Relaxed point defects in CsLuHgTe3 (Cmcm)

Each is one defect in a periodic cell, named by the atoms that it adds and removes. Nearby atoms may have rearranged, and its site needn't be the most stable one. Unless it was free, the lattice is the bulk crystal's, which may come from another functional.

Te in place of one Lu atom (Cs8Hg8Lu7Te25, charge -1), relaxed in r2SCAN+rVV10:
48
Lattice="6.6322 8.3554 0 4.4214 0 11.6421 11.0536 -8.3554 0" pbc="T T T"
Lu 13.247 -0.023 0.062
Te 6.636 2.105 0.395
Te 8.862 -6.366 0.543
Te 2.185 2.021 0.465
Te 11.057 2.087 0.46
Te 4.442 -1.077 2.786
Hg 6.658 0.775 2.839
Cs 11.023 -4.256 2.945
Cs 15.424 -4.232 2.916
Te 8.858 -1.084 2.873
Hg 2.071 0.632 2.928
Hg 11.062 0.781 2.917
Cs 8.866 4.187 2.86
Te 13.237 -1.094 2.965
Hg 15.584 0.646 3.011
Cs 13.295 4.121 2.953
Te 17.658 -1.246 3.322
Te 13.22 -6.27 5.329
Te 6.689 2.095 5.261
Te 11.064 2.08 5.367
Te 15.464 2.07 5.442
Lu 4.415 0.007 5.668
Lu 8.838 0.004 5.78
Lu 13.272 0.004 5.855
Lu 17.692 -0.006 5.97
Te 6.648 -2.064 6.193
Te 11.045 -2.072 6.267
Te 8.889 6.273 6.308
Te 15.417 -2.094 6.377
Te 4.447 1.247 8.314
Hg 6.526 -0.639 8.625
Cs 8.816 -4.117 8.683
Hg 11.049 -0.776 8.72
Hg 20.034 -0.631 8.71
Te 8.872 1.099 8.673
Cs 6.684 4.237 8.72
Cs 11.085 4.26 8.692
Cs 13.24 -4.182 8.776
Hg 15.45 -0.772 8.799
Te 13.253 1.089 8.765
Te 17.664 1.082 8.851
Te 13.25 6.372 11.093
Te 11.054 -2.083 11.176
Te 15.471 -2.1 11.243
Te 19.922 -2.02 11.172
Te 4.421 0.001 11.638
Lu 8.863 0.028 11.574
Lu 13.265 0.004 11.641

Te in place of one Hg atom (Cs8Hg7Lu8Te25, charge +2), relaxed in r2SCAN+rVV10:
48
Lattice="6.6322 8.3554 0 4.4214 0 11.6421 11.0536 -8.3554 0" pbc="T T T"
Lu 4.37 0.003 0.001
Te 8.888 -6.217 0.376
Te 6.596 2.095 0.38
Te 2.203 2.083 0.466
Te 11.02 1.938 0.625
Cs 15.437 -4.201 2.928
Cs 11.164 -4.019 2.907
Te 4.417 -1.097 2.884
Te 17.675 -1.062 2.928
Te 8.433 -1.026 2.873
Te 13.726 -0.92 2.936
Te 11.061 0.245 2.899
Hg 2.216 0.748 2.913
Hg 6.328 1.036 2.904
Hg 15.87 1.154 2.899
Cs 13.275 4.061 2.9
Cs 8.769 4.19 2.913
Te 11.045 1.911 5.19
Te 13.28 -6.263 5.36
Te 6.625 2.09 5.419
Te 15.542 2.127 5.438
Lu 4.383 0.004 5.823
Lu 17.75 0.015 5.82
Lu 8.674 -0.095 5.903
Lu 13.448 -0.048 5.915
Te 11.076 -2.03 6.162
Te 6.545 -2.15 6.251
Te 8.835 6.269 6.283
Te 15.56 -2.087 6.356
Cs 8.847 -4.124 8.66
Cs 13.302 -4.135 8.691
Hg 6.601 -0.826 8.709
Hg 11.037 -0.782 8.653
Hg 19.901 -0.802 8.743
Te 4.424 1.05 8.723
Te 8.822 1.06 8.68
Te 13.264 1.105 8.732
Cs 11.022 4.199 8.745
Cs 17.686 -4.166 8.816
Hg 15.515 -0.759 8.808
Te 17.706 1.109 8.776
Te 10.984 -2.122 11.103
Te 19.951 -2.11 11.203
Te 13.269 6.259 11.175
Te 15.477 -2.023 11.288
Lu 13.092 -0.076 11.546
Lu 4.458 0.005 11.622
Lu 17.849 -0.041 11.553

Te in place of one Hg atom (Cs8Hg7Lu8Te25, charge +1, atomic moments summing to 0.6 μB), relaxed in r2SCAN+rVV10:
48
Lattice="6.6322 8.3554 0 4.4214 0 11.6421 11.0536 -8.3554 0" pbc="T T T"
Lu 4.382 -0.017 0.025
Te 8.857 -6.252 0.394
Te 11.026 2.015 0.411
Te 6.623 2.057 0.408
Te 2.204 2.083 0.461
Te 11.057 0.266 2.618
Cs 15.454 -4.195 2.903
Cs 11.138 -3.991 2.904
Te 4.401 -1.102 2.912
Te 17.704 -1.071 2.923
Te 8.462 -1.04 2.939
Hg 2.218 0.771 2.914
Hg 6.346 0.995 2.933
Hg 15.854 1.114 2.921
Cs 13.207 4.017 2.945
Te 13.687 -0.914 2.961
Cs 8.833 4.107 2.956
Te 13.278 -6.263 5.364
Te 11.059 2.026 5.427
Te 6.614 2.112 5.43
Te 15.552 2.149 5.443
Lu 4.409 0.012 5.836
Lu 17.715 0.018 5.822
Lu 8.803 0.018 5.906
Lu 13.325 0.048 5.902
Te 6.607 -2.079 6.245
Te 11.074 -2.037 6.217
Te 15.499 -2.06 6.274
Te 8.836 6.293 6.27
Cs 8.831 -4.118 8.65
Cs 17.693 -4.16 8.744
Cs 13.291 -4.148 8.673
Hg 6.597 -0.837 8.729
Hg 11.031 -0.793 8.705
Hg 15.504 -0.79 8.735
Hg 19.907 -0.803 8.738
Te 4.421 1.057 8.737
Cs 11.041 4.181 8.693
Te 8.812 1.049 8.755
Te 13.271 1.07 8.776
Te 17.704 1.085 8.764
Te 11.002 -2.141 11.151
Te 15.486 -2.095 11.196
Te 19.947 -2.119 11.192
Te 13.259 6.245 11.196
Lu 13.159 -0.114 11.586
Lu 17.789 -0.073 11.56
Lu 4.45 0 11.637

Cs in place of one Te atom (Cs9Hg8Lu8Te23, charge +1), loosely relaxed in r2SCAN+rVV10:
48
Lattice="6.6322 8.3554 0 4.4214 0 11.6421 11.0536 -8.3554 0" pbc="T T T"
Lu 8.786 -0.013 0.045
Lu 13.217 -0.041 0.049
Lu 6.635 8.277 0.007
Te 2.265 1.976 0.394
Te 8.777 -6.39 0.459
Te 11.034 2.045 0.489
Te 6.642 2.067 0.557
Cs 11.047 -4.292 2.23
Cs 6.601 -4.115 2.765
Hg 15.449 0.716 2.94
Hg 2.209 0.817 2.899
Cs 4.41 4.163 2.885
Cs 8.845 4.167 2.941
Te 4.423 -1.055 2.959
Te 17.688 -1.065 2.967
Hg 6.673 0.745 2.992
Hg 11.065 0.848 2.96
Te 8.922 -1.08 3.11
Te 13.197 -1.077 3.098
Te 15.538 2.156 5.349
Te 13.318 -6.338 5.412
Te 6.546 2.164 5.407
Te 11.07 2.154 5.418
Cs 11.144 -3.309 5.615
Lu 4.458 -0.061 5.859
Lu 17.696 -0.029 5.868
Lu 8.719 0.271 5.971
Lu 13.366 0.275 5.992
Te 6.785 -2.055 6.344
Te 15.319 -2.032 6.316
Te 8.831 6.268 6.303
Hg 11.052 -0.89 7.982
Cs 17.659 -4.144 8.734
Hg 15.414 -0.635 8.718
Hg 6.71 -0.764 8.816
Hg 19.872 -0.816 8.784
Te 4.42 1.001 8.763
Te 8.857 1.139 8.831
Te 17.704 1.088 8.768
Cs 11.058 4.236 8.773
Cs 13.371 -4.204 8.925
Te 13.218 1.16 8.852
Cs 15.426 4.188 8.928
Te 11.104 -2 10.958
Te 15.464 -2.019 11.135
Te 19.856 -2.116 11.242
Te 13.271 6.251 11.257
Lu 8.936 -0.067 11.63

Cs in place of one Te atom (Cs9Hg8Lu8Te23, charge +3), loosely relaxed in r2SCAN+rVV10:
48
Lattice="6.6322 8.3554 0 4.4214 0 11.6421 11.0536 -8.3554 0" pbc="T T T"
Lu 4.357 -0.149 0.115
Lu 8.902 -0.056 0.115
Te 2.263 1.992 0.349
Te 6.618 1.966 0.384
Te 8.81 -6.293 0.453
Te 11.033 2.058 0.475
Cs 11.154 -4.232 2.436
Cs 4.394 4.228 2.705
Te 17.717 -1.027 2.94
Hg 6.564 0.722 2.86
Hg 11.05 0.82 2.912
Hg 15.574 0.828 2.911
Hg 2.216 0.869 2.882
Cs 8.809 4.121 2.913
Cs 13.19 4.153 2.899
Te 4.362 -1.1 2.961
Te 8.856 -1.109 3.027
Te 13.306 -0.977 3.035
Te 6.384 2.245 5.24
Te 13.284 -6.195 5.35
Te 15.744 2.393 5.288
Te 11.03 1.777 5.507
Lu 8.408 0.306 5.721
Lu 13.699 0.446 5.733
Lu 17.769 0.048 5.825
Lu 4.334 -0.007 5.854
Cs 11.208 -2.724 5.955
Te 15.364 -1.972 6.241
Te 6.68 -2.081 6.253
Te 8.8 6.284 6.268
Te 8.666 1.007 8.634
Cs 17.698 -4.128 8.7
Hg 15.61 -0.783 8.725
Hg 19.891 -0.755 8.726
Te 4.464 1.024 8.721
Te 13.361 1.076 8.667
Te 17.711 1.15 8.74
Cs 10.974 4.142 8.704
Hg 6.52 -0.981 8.787
Cs 13.475 -4.228 8.931
Cs 15.381 4.187 8.961
Hg 11.019 -0.189 9.281
Te 11.108 -2.176 11.167
Te 19.875 -2.06 11.168
Te 15.532 -2.036 11.184
Te 13.194 6.195 11.266
Lu 17.703 0.021 11.623
Lu 11.034 8.328 11.638

Cs in place of one Te atom (Cs9Hg8Lu8Te23, charge -1), loosely relaxed in r2SCAN+rVV10:
48
Lattice="6.6322 8.3554 0 4.4214 0 11.6421 11.0536 -8.3554 0" pbc="T T T"
Lu 4.467 0.032 0.002
Lu 13.268 -0.163 0.051
Lu 17.639 0.013 0.052
Te 8.739 -6.403 0.259
Te 2.25 2.089 0.438
Te 11.047 1.949 0.537
Te 6.703 2.075 0.543
Cs 10.766 -4.461 2.413
Cs 6.529 -4.088 2.76
Te 13.122 -1.447 2.755
Hg 11.149 0.572 2.935
Hg 2.142 0.851 2.925
Cs 4.528 4.156 2.876
Cs 8.842 4.242 2.938
Te 4.416 -0.973 2.96
Te 17.522 -0.798 2.975
Hg 6.75 0.733 2.978
Hg 14.887 1.125 3.029
Te 8.878 -1.157 3.183
Te 11.136 1.998 5.347
Te 13.469 -6.246 5.428
Te 6.657 2.156 5.411
Cs 11.668 -2.966 5.552
Lu 13.831 0.69 5.679
Lu 17.772 0.183 5.845
Te 15.971 2.629 5.839
Lu 4.498 -0.019 5.882
Lu 8.748 0.172 6.027
Te 15.366 -1.85 6.15
Te 8.849 6.34 6.253
Te 6.729 -2.058 6.381
Hg 10.663 -1.076 8.149
Cs 17.603 -4.035 8.665
Hg 15.327 -0.742 8.706
Te 13.087 0.993 8.692
Cs 11.103 4.22 8.713
Hg 19.938 -0.835 8.788
Hg 6.691 -0.702 8.82
Te 17.69 0.923 8.807
Te 4.42 1.067 8.755
Cs 13.195 -4.185 8.858
Te 8.766 1.279 8.866
Cs 15.352 4.116 9.153
Te 15.421 -2.119 11.117
Te 11.034 -1.99 11.099
Te 19.978 -2.189 11.202
Te 13.253 6.34 11.277
Lu 13.235 -0.019 11.516

Cs in place of one Te atom (Cs9Hg8Lu8Te23, charge -3), relaxed in r2SCAN+rVV10:
48
Lattice="6.6322 8.3554 0 4.4214 0 11.6421 11.0536 -8.3554 0" pbc="T T T"
Lu 8.776 -0.126 0.123
Te 15.292 1.836 0.335
Te 2.168 2.095 0.362
Te 6.664 2.003 0.548
Te 11.051 1.834 0.605
Cs 10.712 -4.563 2.447
Te 13.161 -1.738 2.465
Te 4.415 -0.916 2.833
Hg 2.155 0.827 2.847
Cs 4.63 4.112 2.842
Cs 13.106 4.206 2.798
Te 8.875 -1.226 3.036
Te 17.482 -0.76 2.985
Hg 11.324 0.341 2.975
Hg 6.82 0.727 3.015
Cs 8.94 4.133 3.063
Hg 14.671 0.978 3.211
Te 13.445 -6.153 5.35
Te 11.069 1.705 5.394
Te 6.637 2.155 5.435
Cs 11.666 -2.73 5.486
Lu 4.486 -0.052 5.77
Lu 17.772 0.286 5.772
Te 16.012 2.826 5.887
Te 6.585 -2.104 6.003
Lu 13.874 0.938 6.049
Te 15.275 -1.694 6.052
Te 8.752 6.393 6.18
Lu 8.559 0.154 6.474
Hg 10.553 -1.135 8.3
Cs 17.58 -4.005 8.562
Hg 15.131 -0.79 8.68
Hg 20.028 -0.757 8.714
Te 4.642 0.888 8.71
Te 17.636 0.853 8.749
Cs 11.338 4.517 8.677
Cs 13.201 -4.437 8.841
Hg 7.304 -1.008 8.888
Te 13.054 1.085 8.889
Te 9.112 1.761 8.907
Cs 15.359 4.038 9.293
Te 15.342 -2.212 11.026
Te 19.938 -2.248 11.071
Te 11.003 -2.045 11.146
Lu 8.766 0.038 11.403
Lu 17.659 -0.264 11.575
Te 13.154 6.224 11.584
Lu 11.003 8.283 11.627

Cs in place of one Te atom (Cs9Hg8Lu8Te23, charge -2, atomic moments summing to 0.6 μB), relaxed in r2SCAN+rVV10:
48
Lattice="6.6322 8.3554 0 4.4214 0 11.6421 11.0536 -8.3554 0" pbc="T T T"
Lu 17.623 -0.02 0.001
Lu 8.788 -0.106 0.101
Te 15.293 1.848 0.36
Te 2.198 2.107 0.403
Te 11.052 1.857 0.582
Te 6.695 2.05 0.557
Cs 10.72 -4.541 2.453
Te 13.159 -1.713 2.461
Cs 13.162 4.184 2.806
Te 4.433 -0.951 2.909
Hg 11.342 0.371 2.938
Hg 2.167 0.831 2.873
Cs 4.614 4.122 2.861
Te 17.542 -0.822 2.959
Hg 6.783 0.749 3.008
Cs 8.929 4.176 2.989
Te 8.881 -1.181 3.148
Hg 14.746 0.94 3.219
Te 13.466 -6.165 5.364
Te 11.13 1.753 5.366
Te 6.671 2.144 5.444
Cs 11.758 -2.766 5.507
Lu 4.472 -0.017 5.834
Lu 17.798 0.265 5.766
Te 16.051 2.84 5.884
Lu 13.929 0.937 6.039
Te 6.59 -2.133 6.118
Te 15.335 -1.701 6.053
Lu 8.633 0.085 6.224
Te 8.791 6.379 6.193
Hg 10.519 -1.168 8.265
Cs 17.594 -4.011 8.597
Hg 15.11 -0.852 8.686
Hg 19.986 -0.762 8.727
Te 17.602 0.841 8.739
Te 4.54 0.987 8.729
Cs 11.21 4.369 8.653
Hg 7.044 -0.851 8.78
Cs 13.106 -4.405 8.888
Te 13.028 1.034 8.873
Te 8.962 1.514 8.895
Cs 15.329 4.06 9.242
Te 15.333 -2.211 11.064
Te 19.979 -2.237 11.087
Te 10.995 -2.026 11.162
Te 13.224 6.313 11.387
Lu 17.662 -0.252 11.567
Lu 8.834 0.057 11.575

Cs in place of one Hg atom (Cs9Hg7Lu8Te24, charge -1), loosely relaxed in r2SCAN+rVV10:
48
Lattice="6.6322 8.3554 0 4.4214 0 11.6421 11.0536 -8.3554 0" pbc="T T T"
Lu 4.543 -0.075 0.029
Lu 13.295 0.003 0
Te 8.875 -6.219 0.375
Te 2.349 2.068 0.397
Te 6.787 1.938 0.548
Cs 11.074 -4.286 2.903
Cs 15.265 -4.016 2.857
Te 4.325 -1.179 2.924
Te 12.949 -0.809 2.895
Te 17.455 -0.654 2.865
Hg 6.648 0.462 2.929
Hg 2.243 0.845 2.88
Hg 15.05 1.024 2.886
Cs 10.004 2.065 2.943
Cs 8.033 4.773 2.876
Te 8.92 -1.227 2.953
Cs 13.21 4.172 2.981
Te 6.781 1.99 5.295
Te 13.397 -6.292 5.365
Te 15.533 2.072 5.412
Lu 4.523 -0.021 5.811
Lu 13.287 -0.041 5.814
Lu 17.751 -0.007 5.818
Lu 9.012 -0.116 5.907
Te 11.233 1.992 5.991
Te 15.575 -2.132 6.197
Te 8.952 6.243 6.216
Te 11.138 -2.232 6.274
Te 6.676 -2.103 6.304
Te 17.772 0.994 8.637
Cs 6.786 4.111 8.606
Cs 15.455 4.157 8.614
Cs 13.323 -4.192 8.712
Hg 11.101 -0.956 8.748
Hg 15.605 -0.935 8.722
Hg 19.936 -0.833 8.677
Te 4.462 1.076 8.694
Hg 6.62 -0.81 8.761
Te 13.351 0.815 8.772
Te 8.9 0.936 8.811
Cs 11.16 4.104 8.955
Te 15.672 -2.267 11.164
Te 11.133 -2.196 11.24
Te 19.992 -2.058 11.173
Te 13.312 6.286 11.237
Te 15.629 1.979 11.545
Lu 13.467 -0.191 11.604
Lu 4.459 0.073 11.594

Lu in place of one Te atom (Cs8Hg8Lu9Te23, charge +1), loosely relaxed in r2SCAN+rVV10:
48
Lattice="6.6322 8.3554 0 4.4214 0 11.6421 11.0536 -8.3554 0" pbc="T T T"
Lu 17.564 -0.075 0.139
Te 6.306 1.941 0.373
Te 10.971 2.01 0.449
Te 8.708 -6.401 0.486
Te 2.012 2.036 0.593
Lu 6.239 0.387 2.825
Hg 8.504 2.382 2.815
Te 13.275 -1.218 2.922
Te 8.756 -1.119 2.879
Te 17.876 -1.069 2.945
Hg 3.211 0.499 2.895
Hg 15.578 0.622 2.939
Hg 11.234 0.687 2.894
Cs 13.412 3.932 2.933
Cs 4.563 4.22 2.933
Cs 9.998 5.293 2.889
Cs 10.978 -4.282 2.959
Te 13.112 -6.348 5.247
Te 6.34 1.884 5.329
Te 10.965 1.988 5.341
Te 15.364 1.943 5.398
Lu 8.725 -0.059 5.771
Lu 13.169 -0.131 5.804
Lu 17.605 -0.068 5.81
Te 6.328 -2.079 5.995
Lu 4.084 0.077 6.1
Te 15.364 -2.168 6.295
Te 8.695 6.182 6.33
Te 10.862 -2.138 6.363
Hg 6.393 -0.894 8.545
Te 8.619 1.018 8.569
Cs 13.111 -4.238 8.718
Hg 15.357 -0.889 8.75
Te 13.068 0.937 8.723
Te 17.553 0.975 8.75
Cs 10.881 4.076 8.709
Cs 15.294 4.077 8.705
Cs 17.521 -4.236 8.814
Hg 19.768 -0.878 8.796
Hg 10.806 -0.895 8.871
Te 4.261 1.026 8.875
Te 13.083 6.205 11.048
Te 19.784 -2.18 11.228
Te 15.278 -2.148 11.23
Lu 8.45 0.101 11.356
Te 10.721 -2.014 11.475
Lu 17.581 -0.12 11.617
Lu 13.161 -0.013 11.558

Lu in place of one Te atom (Cs8Hg8Lu9Te23, charge +3), relaxed in r2SCAN+rVV10:
48
Lattice="6.6322 8.3554 0 4.4214 0 11.6421 11.0536 -8.3554 0" pbc="T T T"
Lu 6.648 8.283 0.005
Lu 4.469 -0.162 0.072
Te 2.274 1.943 0.422
Te 10.992 2.063 0.386
Te 8.799 -6.347 0.462
Te 6.67 1.962 0.577
Cs 11.169 -4.307 2.474
Hg 11.03 0.604 2.631
Cs 13.195 4.128 2.73
Cs 4.398 4.152 2.795
Hg 2.241 0.774 2.921
Te 4.421 -1.142 3.009
Te 17.69 -1.083 2.954
Hg 6.48 0.803 3.049
Hg 15.669 0.904 2.957
Cs 8.845 4.092 2.98
Te 8.831 -1.23 3.343
Te 13.349 -1.087 3.282
Lu 11.114 -1.328 5.087
Te 13.3 -6.202 5.348
Te 15.805 2.439 5.311
Te 11.055 1.583 5.405
Te 6.417 2.27 5.424
Lu 17.833 0.036 5.788
Lu 4.311 -0.002 5.894
Lu 13.891 0.447 6.028
Lu 8.296 0.254 6.158
Te 8.808 6.251 6.326
Te 6.543 -2.089 6.39
Te 15.518 -1.966 6.356
Hg 10.968 -1.273 8.041
Te 17.713 1.147 8.693
Cs 13.378 -4.171 8.785
Cs 17.699 -4.204 8.837
Hg 19.874 -0.811 8.787
Hg 15.463 -0.662 8.816
Te 4.399 1.023 8.79
Te 13.124 1.052 8.765
Cs 15.377 4.165 8.811
Hg 6.645 -0.802 8.888
Te 8.916 0.99 8.883
Cs 10.986 4.184 8.854
Te 11.1 -2.089 10.966
Te 15.492 -2.02 11.238
Te 19.816 -2.06 11.269
Te 13.24 6.177 11.286
Lu 17.671 0.063 11.43
Lu 13.199 -0.044 11.494

Lu in place of one Te atom (Cs8Hg8Lu9Te23, charge +5), loosely relaxed in r2SCAN+rVV10:
48
Lattice="6.6322 8.3554 0 4.4214 0 11.6421 11.0536 -8.3554 0" pbc="T T T"
Lu 9.108 -0.036 0.004
Lu 13.287 -0.085 0.086
Te 11.113 2.13 0.386
Te 8.797 -6.344 0.49
Te 6.661 1.866 0.53
Te 2.154 2.015 0.549
Hg 3.498 0.27 2.635
Cs 9.869 4.927 2.74
Lu 6.402 -0.193 2.763
Cs 10.92 -4.276 2.856
Te 9.1 -1.108 2.91
Hg 11.073 1.085 2.904
Hg 6.965 3.153 2.876
Cs 14.892 -4.071 3.026
Te 13.12 -0.997 2.993
Hg 15.403 0.696 2.964
Cs 13.531 3.943 3.032
Te 18.037 -0.699 3.081
Te 12.646 -6.998 4.65
Te 6.489 1.782 5.143
Te 11.02 2.111 5.433
Te 15.454 1.853 5.496
Lu 9.003 -0.058 5.731
Te 6.347 -1.875 5.787
Lu 3.93 -0.145 5.923
Lu 13.177 -0.088 5.899
Lu 17.328 -0.442 6.153
Te 15.168 -2.388 6.401
Te 10.943 -2.185 6.44
Te 8.669 6.003 6.376
Hg 6.421 -0.687 8.453
Te 8.709 1.091 8.511
Te 4.161 1.09 8.583
Cs 15.326 4.1 8.648
Hg 15.352 -0.968 8.808
Hg 19.808 -0.998 8.848
Te 13.174 0.939 8.825
Te 17.602 0.878 8.791
Cs 10.993 4.092 8.772
Cs 17.568 -4.276 8.91
Hg 10.915 -0.792 8.86
Cs 12.984 -4.169 9.06
Te 13.142 6.312 10.919
Lu 8.507 0.09 11.234
Te 15.504 -2.188 11.286
Te 19.977 -2.127 11.387
Lu 15.413 -8.274 11.549
Te 10.827 -1.834 11.639

Lu in place of one Te atom (Cs8Hg8Lu9Te23, charge -1), loosely relaxed in r2SCAN+rVV10:
48
Lattice="6.6322 8.3554 0 4.4214 0 11.6421 11.0536 -8.3554 0" pbc="T T T"
Lu 4.503 0.006 0.029
Lu 17.619 -0.041 0.023
Te 2.262 1.988 0.389
Te 6.523 2.229 0.415
Te 15.227 1.78 0.477
Te 11.145 1.762 0.799
Te 13.202 -1.964 2.35
Cs 10.944 -4.857 2.511
Cs 6.769 -3.996 2.69
Hg 9.879 0.278 2.833
Hg 7.142 0.601 2.805
Hg 2.308 0.673 2.875
Cs 8.871 4.23 2.928
Te 4.639 -0.991 2.956
Te 17.531 -0.781 2.975
Cs 4.703 4.057 2.971
Hg 14.282 0.845 3.194
Te 9.66 -2.156 4.299
Lu 12.217 -1.019 4.823
Te 13.461 -6.181 5.318
Te 11.104 1.768 5.287
Te 6.621 2.074 5.395
Lu 17.829 0.288 5.746
Te 9.614 -5.405 5.838
Lu 4.448 0.018 5.864
Te 15.012 -1.525 6.027
Lu 8.617 0.036 6.06
Lu 14.017 1.338 6.128
Te 8.736 6.365 6.182
Te 6.509 -2.133 6.459
Hg 11.19 -1.197 7.852
Cs 17.636 -4.158 8.685
Hg 15.021 -0.873 8.723
Hg 19.956 -0.846 8.722
Te 17.549 0.764 8.736
Cs 10.926 4.196 8.67
Cs 13.015 -4.388 8.788
Te 8.894 0.989 8.799
Te 4.392 1.079 8.781
Hg 6.643 -0.753 8.884
Te 13.132 1.321 8.872
Cs 15.516 4.157 9.339
Te 15.207 -2.158 11.112
Te 19.984 -2.242 11.1
Te 11.12 -1.925 11.062
Te 13.228 6.281 11.326
Lu 17.639 -0.326 11.539
Lu 13.099 0.194 11.561

Lu in place of one Te atom (Cs8Hg8Lu9Te23, charge -3), loosely relaxed in r2SCAN+rVV10:
48
Lattice="6.6322 8.3554 0 4.4214 0 11.6421 11.0536 -8.3554 0" pbc="T T T"
Lu 0.202 -0.03 0.084
Lu 13.292 -0.032 0.056
Te 6.592 -2.256 0.234
Te 6.87 2.54 0.227
Te 9.003 -6.378 0.45
Te 11.049 2.019 0.539
Te 2.253 2.13 0.63
Lu 4.537 -1.674 2.16
Hg 5.954 0.759 2.492
Cs 13.49 3.616 2.832
Cs 15.44 -4.179 3
Cs 11.001 -4.04 3.016
Te 17.773 -1.134 2.989
Te 13.337 -1.003 2.985
Te 8.71 -0.934 3.009
Hg 10.965 0.655 2.983
Hg 15.705 0.73 2.987
Hg 2.782 0.452 3.124
Cs 8.711 3.978 3.196
Te 5.304 -2.358 4.838
Te 6.471 1.853 5.217
Te 11.149 2.117 5.395
Te 13.035 -6.13 5.48
Te 15.476 2.063 5.466
Lu 17.632 0.032 5.848
Lu 4.06 0.103 5.829
Lu 8.99 0.188 5.829
Lu 13.249 0.012 5.96
Te 15.39 -2.084 6.338
Te 11.011 -1.938 6.505
Te 8.519 6.272 6.469
Hg 7.082 -1.243 7.834
Te 8.698 1.537 8.495
Cs 11.226 4.426 8.521
Te 4.654 0.767 8.745
Te 13.53 1.316 8.691
Cs 13.304 -4.206 8.834
Hg 15.472 -0.752 8.778
Te 17.691 1.09 8.84
Hg 19.929 -0.689 8.871
Cs 17.503 -4.106 8.957
Cs 9.103 -3.985 9.067
Hg 11.063 -0.442 9.127
Lu 9.132 0.528 11.219
Te 19.968 -2.094 11.286
Te 15.354 -1.982 11.273
Te 7.043 -1.845 11.443
Lu 13.043 0.101 11.551

Lu in place of one Te atom (Cs8Hg8Lu9Te23, charge +2, atomic moments summing to 0.5 μB), loosely relaxed in r2SCAN+rVV10:
48
Lattice="6.6322 8.3554 0 4.4214 0 11.6421 11.0536 -8.3554 0" pbc="T T T"
Lu 6.648 8.276 0.021
Lu 4.487 -0.145 0.059
Te 2.275 1.945 0.429
Te 10.996 2.063 0.375
Te 8.798 -6.368 0.475
Te 6.669 1.971 0.594
Cs 11.14 -4.325 2.484
Hg 11.002 0.675 2.662
Cs 13.189 4.126 2.75
Cs 4.411 4.148 2.821
Hg 2.249 0.776 2.935
Te 4.435 -1.123 3.005
Te 17.691 -1.069 2.969
Hg 15.589 0.875 2.994
Cs 8.852 4.107 2.998
Te 13.331 -1.088 3.148
Hg 6.587 0.769 3.069
Te 8.837 -1.232 3.284
Lu 11.152 -1.367 5.052
Te 15.754 2.406 5.334
Te 13.286 -6.202 5.367
Te 11.04 1.648 5.375
Te 6.445 2.247 5.431
Lu 17.792 0.05 5.813
Lu 4.327 0.011 5.893
Lu 13.764 0.378 6.031
Lu 8.396 0.229 6.148
Te 15.511 -1.98 6.339
Te 8.805 6.273 6.323
Te 6.548 -2.071 6.388
Hg 10.993 -1.256 7.991
Te 17.712 1.124 8.736
Cs 13.358 -4.168 8.775
Cs 17.695 -4.193 8.819
Hg 19.88 -0.813 8.793
Hg 15.441 -0.666 8.797
Te 4.4 1.03 8.806
Te 13.146 1.085 8.797
Cs 10.997 4.186 8.828
Cs 15.402 4.186 8.788
Hg 6.664 -0.781 8.88
Te 8.91 1.03 8.892
Te 11.093 -2.084 10.968
Te 15.477 -2.04 11.217
Te 19.836 -2.092 11.259
Te 13.253 6.189 11.284
Lu 13.193 -0.05 11.514
Lu 17.667 0.018 11.49

Lu in place of one Te atom (Cs8Hg8Lu9Te23, charge -2, atomic moments summing to 0.6 μB), loosely relaxed in r2SCAN+rVV10:
48
Lattice="6.6322 8.3554 0 4.4214 0 11.6421 11.0536 -8.3554 0" pbc="T T T"
Lu 4.531 -0.015 0.006
Lu 17.607 -0.044 0.008
Lu 8.742 0.192 0.015
Te 2.261 1.965 0.384
Te 15.262 1.822 0.486
Te 6.528 2.19 0.47
Te 11.152 1.926 0.678
Te 13.175 -1.965 2.304
Cs 10.952 -4.809 2.51
Cs 6.761 -4.011 2.79
Te 4.604 -0.987 2.934
Te 17.484 -0.843 2.948
Hg 10.105 0.233 2.865
Hg 7.279 0.51 2.865
Hg 2.251 0.614 2.867
Cs 4.639 4.005 2.937
Cs 8.861 4.214 2.913
Hg 14.29 0.855 3.245
Te 9.674 -2.298 4.576
Lu 12.183 -1.017 4.775
Te 13.366 -6.214 5.303
Te 11.104 1.869 5.341
Te 6.559 2.102 5.378
Lu 17.728 0.231 5.734
Lu 4.389 0.029 5.82
Te 16.12 2.777 5.769
Te 14.973 -1.616 6.041
Lu 8.585 0.067 5.961
Lu 13.89 1.211 6.228
Te 8.683 6.344 6.174
Te 6.412 -2.1 6.424
Hg 11.384 -1.097 7.83
Hg 15.083 -0.79 8.711
Hg 19.946 -0.847 8.698
Te 17.584 0.826 8.726
Te 8.928 0.926 8.749
Cs 6.613 4.159 8.717
Cs 10.913 4.185 8.69
Cs 13.063 -4.338 8.788
Te 4.375 1.085 8.758
Hg 6.626 -0.746 8.853
Te 13.22 1.413 9.003
Cs 8.955 -4.047 9.147
Te 19.956 -2.209 11.091
Te 15.255 -2.126 11.089
Te 11.176 -1.932 11.11
Te 13.234 6.271 11.287
Lu 17.608 -0.217 11.558
